Relaxed point defects in MnFe2Ga3 (P4/mmm)

Each is one defect in a periodic cell, named by the atoms that it adds and removes. Nearby atoms may have rearranged, and its site needn't be the most stable one. Unless it was free, the lattice is the bulk crystal's, which may come from another functional.

One Mn vacancy (Fe40Ga60Mn19, net moment 2.5 μB), relaxed in r2SCAN:
119
Lattice="-2.6574 7.9723 0 2.6574 18.6021 0 -7.9723 13.2872 -22.5208" pbc="T T T"
Ga -6.643 17.268 -20.637
Ga -9.317 19.941 -20.627
Ga -6.649 19.93 -20.635
Ga -9.311 22.573 -20.625
Ga -6.643 22.589 -20.628
Ga -6.638 25.246 -20.635
Ga -6.644 27.908 -20.636
Ga -6.634 30.576 -20.625
Ga -6.628 33.208 -20.626
Ga -6.644 35.876 -20.628
Fe -7.971 15.944 -18.76
Fe -7.97 18.597 -18.763
Fe -7.973 21.257 -18.76
Fe -5.32 21.257 -18.763
Fe -7.967 23.92 -18.763
Fe -5.314 23.919 -18.76
Fe -7.972 26.574 -18.763
Fe -5.317 26.58 -18.763
Fe -5.317 29.232 -18.76
Fe -5.315 31.889 -18.757
Ga -6.641 11.957 -16.893
Ga -6.642 14.619 -16.893
Ga -6.644 17.276 -16.892
Ga -6.641 19.931 -16.892
Ga -6.644 22.588 -16.89
Ga -6.646 25.245 -16.892
Ga -3.989 25.247 -16.893
Ga -6.643 27.9 -16.892
Ga -3.986 27.903 -16.89
Ga -6.645 30.558 -16.894
Fe -5.314 10.632 -15.022
Fe -5.313 13.288 -15.022
Fe -5.317 15.945 -15.022
Fe -5.315 18.602 -15.019
Fe -5.313 21.259 -15.022
Fe -5.317 23.917 -15.022
Fe -5.315 26.573 -15.022
Fe -5.315 29.23 -15.022
Fe -5.315 31.89 -15.026
Fe -5.316 34.549 -15.022
Ga -6.644 14.616 -13.153
Ga -3.986 14.616 -13.153
Ga -6.644 17.274 -13.152
Ga -3.986 17.273 -13.152
Ga -6.644 19.931 -13.152
Ga -3.986 19.931 -13.152
Ga -3.986 22.588 -13.154
Ga -3.987 25.245 -13.154
Ga -3.986 27.903 -13.153
Ga -3.986 30.561 -13.154
Mn -5.315 10.63 -11.26
Mn -5.315 13.287 -11.26
Mn -5.314 15.944 -11.26
Mn -2.657 15.945 -11.26
Mn -5.315 18.602 -11.259
Mn -2.657 18.602 -11.26
Mn -5.315 21.259 -11.26
Mn -2.657 21.26 -11.261
Mn -2.658 23.917 -11.26
Mn -2.657 26.574 -11.26
Ga -3.986 9.3 -9.367
Ga -3.986 11.958 -9.368
Ga -3.986 14.616 -9.367
Ga -3.986 17.274 -9.367
Ga -3.986 19.931 -9.368
Ga -1.329 19.931 -9.369
Ga -3.986 22.589 -9.369
Ga -1.329 22.588 -9.369
Ga -3.986 25.246 -9.368
Ga -1.328 25.245 -9.367
Fe -2.657 5.313 -7.498
Fe -2.657 7.972 -7.495
Fe -2.658 10.631 -7.498
Fe -2.657 13.289 -7.498
Fe -2.656 15.945 -7.499
Fe -2.659 18.603 -7.498
Fe -2.657 21.26 -7.502
Fe -2.655 23.917 -7.499
Fe -2.659 26.574 -7.499
Fe -2.658 29.23 -7.498
Ga -1.327 9.304 -5.627
Ga -3.986 11.959 -5.63
Ga -1.329 11.962 -5.629
Ga -3.984 14.614 -5.628
Ga -1.326 14.616 -5.629
Ga -1.329 17.274 -5.63
Ga -1.332 19.931 -5.628
Ga -1.329 22.586 -5.629
Ga -1.331 25.243 -5.627
Ga -1.331 27.905 -5.628
Fe -2.658 7.973 -3.764
Fe -2.656 10.629 -3.761
Fe -2.655 13.282 -3.757
Fe 0 13.287 -3.758
Fe -2.658 15.943 -3.761
Fe -0.005 15.942 -3.757
Fe -2.652 18.605 -3.757
Fe 0.001 18.604 -3.761
Fe -0.002 21.265 -3.758
Fe -0.002 23.918 -3.761
Ga -1.329 3.986 -1.893
Ga -1.345 6.653 -1.894
Ga -1.338 9.286 -1.896
Ga -1.328 11.953 -1.884
Ga -1.335 14.616 -1.885
Ga -1.329 17.273 -1.892
Ga 1.338 17.289 -1.896
Ga -1.323 19.931 -1.886
Ga 1.345 19.921 -1.894
Ga -1.329 22.594 -1.884
Mn 0.006 2.566 0.001
Mn -0.017 5.308 -0.001
Mn -0.092 7.967 0
Mn 0.007 10.613 0
Mn 0 13.287 0
Mn -0.007 15.962 0
Mn 0.092 18.607 0
Mn 0.017 21.267 0.001
Mn -0.006 24.009 -0.001

One Fe vacancy (Fe39Ga60Mn20, net moment 2.1 μB), relaxed in r2SCAN:
119
Lattice="-2.6574 7.9723 0 2.6574 18.6021 0 -7.9723 13.2872 -22.5208" pbc="T T T"
Mn -7.971 15.932 -22.487
Mn -7.974 18.598 -22.511
Mn -7.985 21.258 -22.486
Mn -7.968 23.916 -22.511
Mn -7.977 29.234 -22.511
Mn -7.96 31.892 -22.486
Mn -7.97 34.552 -22.511
Mn -7.974 37.217 -22.487
Mn -5.315 31.889 -22.449
Ga -6.638 17.282 -20.628
Ga -9.312 19.946 -20.566
Ga -6.635 19.925 -20.627
Ga -9.316 22.578 -20.566
Ga -6.644 22.588 -20.629
Ga -6.652 25.252 -20.627
Ga -6.649 27.895 -20.628
Ga -6.629 30.571 -20.566
Ga -6.633 33.204 -20.567
Ga -6.644 35.876 -20.629
Fe -7.989 15.994 -18.761
Fe -7.971 18.63 -18.762
Fe -7.922 21.276 -18.761
Fe -5.286 21.258 -18.761
Fe -8.001 23.917 -18.762
Fe -5.364 23.9 -18.761
Fe -5.316 26.546 -18.761
Fe -7.972 26.574 -18.757
Fe -5.297 29.182 -18.761
Ga -6.651 11.971 -16.958
Ga -6.656 14.608 -16.958
Ga -3.978 25.232 -16.958
Ga -6.63 30.568 -16.958
Ga -6.64 17.28 -16.889
Ga -6.637 19.927 -16.889
Ga -6.643 22.588 -16.887
Ga -6.65 25.249 -16.889
Ga -6.646 27.896 -16.888
Ga -3.986 27.903 -16.887
Fe -5.315 31.889 -15.094
Fe -5.316 10.629 -15.032
Fe -5.322 13.286 -15.046
Fe -5.314 15.943 -15.032
Fe -5.315 18.602 -15.02
Fe -5.316 21.261 -15.032
Fe -5.308 23.918 -15.046
Fe -5.313 26.575 -15.032
Fe -5.315 29.239 -15.046
Fe -5.314 34.54 -15.046
Ga -6.646 14.612 -13.181
Ga -3.986 14.616 -13.166
Ga -6.644 17.271 -13.163
Ga -3.984 17.273 -13.163
Ga -6.646 19.931 -13.163
Ga -3.986 19.933 -13.163
Ga -3.983 22.592 -13.181
Ga -3.982 25.243 -13.181
Ga -3.986 27.903 -13.165
Ga -3.99 30.563 -13.181
Mn -5.317 10.628 -11.277
Mn -5.317 13.286 -11.268
Mn -5.314 15.942 -11.277
Mn -5.315 18.602 -11.264
Mn -2.656 18.603 -11.277
Mn -5.316 21.262 -11.277
Mn -2.658 21.262 -11.268
Mn -5.312 23.918 -11.269
Mn -2.657 23.917 -11.274
Mn -2.657 26.572 -11.268
Ga -3.986 9.301 -9.372
Ga -3.986 11.959 -9.373
Ga -3.986 14.616 -9.373
Ga -3.986 17.273 -9.373
Ga -3.986 19.931 -9.373
Ga -1.329 19.931 -9.373
Ga -3.986 22.588 -9.372
Ga -1.328 22.587 -9.372
Ga -3.986 25.246 -9.372
Ga -1.328 25.246 -9.373
Fe -2.658 5.314 -7.499
Fe -2.657 7.972 -7.5
Fe -2.657 10.63 -7.499
Fe -2.658 13.287 -7.499
Fe -2.657 15.945 -7.499
Fe -2.657 18.602 -7.499
Fe -2.658 21.26 -7.499
Fe -2.657 23.917 -7.5
Fe -2.658 26.575 -7.499
Fe -2.657 29.232 -7.499
Ga -3.986 9.302 -5.626
Ga -1.328 9.301 -5.626
Ga -3.986 11.959 -5.623
Ga -1.328 11.957 -5.625
Ga -3.987 14.616 -5.626
Ga -1.33 14.616 -5.625
Ga -1.329 17.274 -5.624
Ga -1.328 19.932 -5.625
Ga -1.329 22.59 -5.625
Ga -1.33 25.247 -5.626
Fe -2.658 7.973 -3.75
Fe 0 13.288 -3.756
Fe -2.655 10.625 -3.748
Fe -2.661 13.285 -3.747
Fe -2.663 15.942 -3.748
Fe -0.002 15.948 -3.747
Fe -2.655 18.599 -3.746
Fe 0.005 18.606 -3.749
Fe 0.003 21.262 -3.747
Fe -0.003 23.922 -3.749
Ga -1.329 3.986 -1.875
Ga -1.337 6.648 -1.864
Ga -1.333 9.293 -1.864
Ga -1.329 11.953 -1.881
Ga -1.335 14.616 -1.882
Ga -1.328 17.274 -1.874
Ga 1.333 17.281 -1.865
Ga -1.323 19.931 -1.881
Ga 1.336 19.926 -1.864
Ga -1.329 22.594 -1.881
Mn 0 13.288 -0.007

One Ga vacancy (Fe40Ga59Mn20, net moment 0.8 μB), relaxed in r2SCAN:
119
Lattice="-2.6574 7.9723 0 2.6574 18.6021 0 -7.9723 13.2872 -22.5208" pbc="T T T"
Mn -7.963 13.286 -22.485
Mn -7.963 15.94 -22.479
Mn -7.966 18.6 -22.499
Mn -7.968 21.256 -22.481
Mn -7.968 23.907 -22.487
Mn -7.969 26.57 -22.489
Mn -7.967 29.227 -22.496
Mn -7.967 31.882 -22.492
Mn -7.967 34.541 -22.5
Mn -7.964 37.2 -22.487
Ga -6.637 17.272 -20.594
Ga -9.29 19.931 -20.574
Ga -6.641 19.928 -20.578
Ga -9.291 22.582 -20.551
Ga -6.64 22.579 -20.577
Ga -6.638 25.237 -20.596
Ga -6.64 27.898 -20.604
Ga -6.638 30.557 -20.592
Ga -6.637 33.213 -20.598
Ga -6.636 35.876 -20.597
Fe -7.972 15.951 -18.733
Fe -7.963 18.606 -18.708
Fe -7.966 21.259 -18.66
Fe -5.317 21.252 -18.716
Fe -7.964 23.905 -18.707
Fe -5.305 23.91 -18.727
Fe -7.964 26.566 -18.729
Fe -5.307 26.569 -18.744
Fe -5.312 29.227 -18.732
Fe -5.301 31.886 -18.708
Ga -6.625 17.206 -16.869
Ga -6.606 25.243 -16.884
Ga -3.926 25.243 -16.874
Ga -6.63 27.893 -16.884
Ga -3.982 27.917 -16.884
Ga -6.663 30.553 -16.886
Ga -6.622 12.036 -16.802
Ga -6.644 19.919 -16.822
Ga -6.726 22.561 -16.792
Fe -6.672 14.639 -16.694
Fe -5.29 10.594 -15.022
Fe -5.295 16.007 -15.017
Fe -5.309 18.636 -15.013
Fe -5.26 21.27 -15.012
Fe -5.326 23.911 -15.013
Fe -5.323 26.565 -15.017
Fe -5.279 29.208 -15.017
Fe -5.367 31.835 -15.02
Fe -5.323 34.519 -15.027
Ga -6.617 14.585 -13.279
Ga -3.989 14.602 -13.213
Ga -6.634 17.272 -13.158
Ga -6.649 19.944 -13.212
Ga -3.991 25.242 -13.156
Ga -3.985 27.886 -13.159
Ga -3.967 30.559 -13.215
Ga -3.975 17.278 -13.15
Ga -3.972 19.918 -13.146
Ga -3.981 22.581 -13.148
Mn -5.31 10.636 -11.295
Mn -5.311 13.283 -11.34
Mn -5.308 15.923 -11.302
Mn -5.31 18.59 -11.261
Mn -5.32 21.25 -11.29
Mn -2.656 21.254 -11.267
Mn -5.303 23.91 -11.261
Mn -2.637 23.916 -11.302
Mn -2.647 26.573 -11.285
Mn -2.651 18.595 -11.248
Ga -3.981 9.293 -9.381
Ga -3.989 11.956 -9.39
Ga -3.986 14.601 -9.391
Ga -3.98 17.26 -9.371
Ga -3.985 19.926 -9.37
Ga -1.32 19.931 -9.375
Ga -3.979 22.584 -9.379
Ga -1.319 22.591 -9.392
Ga -3.971 25.242 -9.374
Ga -1.315 25.236 -9.395
Fe -2.653 5.309 -7.504
Fe -2.649 7.96 -7.505
Fe -2.654 10.62 -7.506
Fe -2.657 13.277 -7.503
Fe -2.65 15.935 -7.507
Fe -2.649 18.597 -7.496
Fe -2.654 21.259 -7.505
Fe -2.646 23.916 -7.505
Fe -2.646 26.572 -7.506
Fe -2.654 29.23 -7.504
Ga -3.98 9.295 -5.626
Ga -1.321 9.294 -5.625
Ga -3.98 11.953 -5.624
Ga -1.323 11.953 -5.625
Ga -3.979 14.61 -5.624
Ga -1.323 14.61 -5.626
Ga -1.321 17.268 -5.625
Ga -1.322 19.926 -5.625
Ga -1.323 22.583 -5.625
Ga -1.323 25.242 -5.624
Fe -2.651 7.968 -3.748
Fe -2.651 10.624 -3.749
Fe -2.652 13.282 -3.748
Fe 0.007 13.282 -3.749
Fe -2.652 15.939 -3.748
Fe 0.004 15.939 -3.748
Fe -2.65 18.596 -3.748
Fe 0.007 18.598 -3.748
Fe 0.007 21.255 -3.749
Fe 0.005 23.912 -3.748
Ga -1.321 3.981 -1.873
Ga -1.324 6.64 -1.872
Ga -1.323 9.297 -1.871
Ga -1.322 11.952 -1.872
Ga -1.323 14.611 -1.873
Ga -1.324 17.268 -1.872
Ga 1.336 17.269 -1.872
Ga -1.324 19.924 -1.872
Ga 1.336 19.926 -1.872
Ga -1.322 22.584 -1.874
